Relaxed surfaces of ScHf4TaGe4 (P4/m)

Miller indices refer to the conventional cell with roughly a = 7.0 Å, c = 3.7 Å. A slab's termination, or an adsorbate's site, needn't be the most stable one. Unless it was free, the lattice is the bulk crystal's, which may come from another functional.

A (110) slab (8 Ge, 8 Hf, 2 Sc and 2 Ta atoms), relaxed in RPBE:
20
Lattice="3.787 0 0 0 10.0493 0 0 0 25.09" pbc="T T F"
Ge 0 1.259 7.545
Hf 1.893 9.384 7.872
Ge 0 7.607 8.752
Hf 1.893 2.242 9.282
Sc 0 5.029 9.839
Ta 0 0.005 10.18
Hf 1.893 7.631 10.833
Ge 0 2.534 11.225
Ge 0 6.219 12.442
Hf 1.893 4.235 12.524
Hf 1.893 0.79 12.566
Ge 0 8.855 12.648
Ge 0 2.49 13.865
Hf 1.893 7.443 14.257
Ta 0 5.019 14.91
Sc 0 10.045 15.251
Hf 1.893 2.782 15.808
Ge 0 7.467 16.338
Hf 1.893 5.69 17.218
Ge 0 3.765 17.545

A (110) slab with OH added as an adsorbate (16 Ge, 1 H, 16 Hf, 1 O, 4 Sc and 4 Ta atoms), relaxed in RPBE with the first 22 atoms held:
42
Lattice="7.5739 0 0 0 10.0493 0 0 0 25.09" pbc="T T F"
Ge 0 1.259 6.295
Ge 3.787 1.259 6.295
Hf 1.893 9.384 6.622
Hf 5.68 9.384 6.622
Ge 0 7.607 7.502
Ge 3.787 7.607 7.502
Hf 1.893 2.242 8.032
Hf 5.68 2.242 8.032
Sc 0 5.029 8.589
Sc 3.787 5.029 8.589
Ta 0 0.005 8.93
Ta 3.787 0.005 8.93
Hf 1.893 7.631 9.583
Hf 5.68 7.631 9.583
Ge 0 2.534 9.975
Ge 3.787 2.534 9.975
Ge 0 6.219 11.192
Ge 3.787 6.219 11.192
Hf 1.893 0.79 11.316
Hf 5.68 0.79 11.316
Ge 0 8.855 11.398
Ge 3.787 8.855 11.398
Hf 1.893 4.236 11.278
Hf 5.68 4.223 11.295
Ge 0.02 2.484 12.638
Ge 3.767 2.484 12.638
Hf 1.894 7.418 12.984
Hf 5.681 7.463 13.006
Ta 3.812 5.031 13.667
Ta 7.549 5.031 13.667
Sc 0.183 0.003 14.043
Sc 3.606 0.003 14.043
Hf 5.68 2.805 14.545
Hf 1.894 2.777 14.632
Ge 0 7.472 15.084
Ge 3.787 7.472 15.085
O 1.894 0.642 15.291
Hf 1.893 5.699 15.974
Hf 5.68 5.714 15.98
H 1.895 0.463 16.247
Ge 3.805 3.797 16.313
Ge 7.555 3.797 16.313
